Relaxed structures: Fm-3m ThO2(110) on P-43m Cu3VS4(110)

2 cells of ThO2(110) on 1 of Cu3VS4(110), with [001] along [001]; the film is strained by −4.4% and −4.4% in the plane and +4.7% along its normal. The learned potential PET-MAD placed the film on the substrate, for up to three pairs of terminations. DFT then relaxed up to 6 Å on each side of the interface, with the rest of the substrate held and the rest of the film rigid, and the same atoms of each slab alone.

The interface (18 Cu, 40 O, 24 S, 20 Th and 6 V atoms), relaxed in r2SCAN+rVV10:
108
Lattice="5.3421 0 0 0 7.5549 0 0 0 57.6" pbc="T T F"
S 3.956 0.12 7.273
Cu 2.902 1.986 7.635
S 1.426 5.793 9.045
Cu 0 0.023 9.084
V 2.669 7.538 9.079
S 1.362 1.861 9.167
S 3.94 7.523 10.885
Cu 2.695 1.869 11.011
Cu 2.628 5.657 10.973
S 3.943 3.78 11.089
S 1.397 1.975 12.888
Cu 0 3.777 12.888
V 2.671 3.777 12.888
S 1.397 5.58 12.888
S 3.945 3.777 14.69
Cu 2.671 1.889 14.777
Cu 2.671 5.666 14.777
S 3.945 0 14.863
Cu 0 0 16.665
V 2.671 0 16.665
S 1.397 1.802 16.665
S 1.397 5.753 16.665
S 3.945 0 18.467
Cu 2.671 1.889 18.554
S 3.945 3.777 18.641
Cu 2.671 5.666 18.554
S 1.397 1.975 20.443
Cu 0 3.777 20.443
V 2.671 3.777 20.443
S 1.397 5.58 20.443
S 3.945 3.777 22.245
Cu 2.671 1.889 22.332
Cu 2.671 5.666 22.332
S 3.945 0 22.418
V 2.668 0.007 24.217
Cu 5.34 0.002 24.217
S 1.388 1.804 24.207
S 1.397 5.759 24.226
S 3.946 0.021 26.017
Cu 2.644 1.896 26.102
S 3.936 3.791 26.139
Cu 2.68 5.691 26.114
Cu 0.035 3.799 27.909
S 1.419 2.004 28.009
V 2.691 3.772 27.96
S 1.44 5.631 28.051
S 3.957 3.698 29.69
Cu 2.636 5.467 29.913
O 2.224 5.863 31.713
Th 0.81 0.174 31.916
O 2.116 2.034 31.918
O 4.844 2.001 31.949
Th 0.785 3.88 31.924
O 4.915 5.823 31.968
Th 3.468 2.03 33.844
Th 3.511 5.817 33.85
O 2.094 0.104 33.857
O 4.853 0.157 33.913
O 4.853 3.907 33.894
O 2.1 3.971 33.853
O 2.17 2.035 35.935
O 4.784 5.809 35.945
Th 0.806 0.147 35.966
O 4.784 2.039 35.967
Th 0.81 3.926 35.964
O 2.177 5.815 35.96
O 2.107 0.149 38.013
O 4.851 0.148 38.011
Th 3.479 2.037 38.011
O 2.107 3.926 38.013
O 4.851 3.926 38.011
Th 3.479 5.814 38.011
Th 0.808 0.148 40.08
O 2.18 2.037 40.08
O 4.779 2.038 40.082
Th 0.808 3.926 40.08
O 2.18 5.814 40.08
O 4.779 5.815 40.082
O 4.851 0.148 42.149
Th 3.479 2.037 42.149
O 4.851 3.926 42.149
Th 3.479 5.814 42.149
O 2.107 0.149 42.15
O 2.107 3.926 42.15
Th 0.808 0.148 44.218
O 2.18 2.037 44.218
O 4.779 2.038 44.219
Th 0.808 3.926 44.218
O 2.18 5.814 44.218
O 4.779 5.815 44.219
O 2.108 0.149 46.28
O 4.852 0.149 46.282
Th 3.481 2.038 46.27
O 2.108 3.926 46.28
O 4.852 3.927 46.282
Th 3.481 5.816 46.27
O 4.765 2.038 48.349
O 4.765 5.815 48.349
Th 0.812 0.149 48.446
O 2.198 2.038 48.351
Th 0.812 3.927 48.446
O 2.198 5.815 48.351
O 2.171 0.148 50.346
O 4.79 0.149 50.346
Th 3.484 2.039 50.259
O 2.171 3.925 50.346
O 4.79 3.926 50.346
Th 3.484 5.816 50.259

The strained slab of Fm-3m ThO2(110) alone (40 O and 20 Th atoms), relaxed in r2SCAN+rVV10:
60
Lattice="5.3421 0 0 0 7.5549 0 0 0 32" pbc="T T F"
Th 0.78 0.165 6.848
O 2.091 2.054 6.763
O 4.811 2.054 6.763
Th 0.78 3.942 6.848
O 2.091 5.831 6.763
O 4.811 5.831 6.763
Th 3.451 2.054 8.713
Th 3.451 5.831 8.713
O 2.074 0.165 8.773
O 4.829 0.165 8.772
O 2.074 3.942 8.773
O 4.829 3.942 8.772
O 2.146 2.054 10.837
O 4.757 2.053 10.836
O 2.146 5.831 10.837
O 4.757 5.831 10.836
Th 0.78 0.165 10.855
Th 0.78 3.942 10.855
O 2.079 0.165 12.898
O 4.823 0.164 12.897
Th 3.451 2.053 12.897
O 2.079 3.943 12.898
O 4.823 3.942 12.897
Th 3.451 5.831 12.897
Th 0.78 0.165 14.966
O 2.152 2.053 14.966
O 4.75 2.054 14.967
Th 0.78 3.942 14.966
O 2.152 5.83 14.966
O 4.75 5.831 14.967
O 2.079 0.165 17.036
O 4.823 0.164 17.034
Th 3.451 2.053 17.034
O 2.079 3.943 17.036
O 4.823 3.942 17.034
Th 3.451 5.831 17.034
Th 0.78 0.165 19.103
O 2.152 2.053 19.103
O 4.75 2.054 19.105
Th 0.78 3.942 19.103
O 2.152 5.83 19.103
O 4.75 5.831 19.105
O 2.08 0.165 21.165
O 4.824 0.166 21.168
Th 3.453 2.055 21.155
O 2.08 3.942 21.165
O 4.824 3.943 21.168
Th 3.453 5.832 21.155
O 2.17 2.054 23.236
O 4.736 2.054 23.235
O 2.17 5.832 23.236
O 4.736 5.831 23.235
Th 0.784 0.166 23.331
Th 0.784 3.943 23.331
Th 3.455 2.055 25.144
Th 3.455 5.832 25.144
O 2.142 0.164 25.231
O 4.762 0.165 25.232
O 2.142 3.942 25.231
O 4.762 3.943 25.232
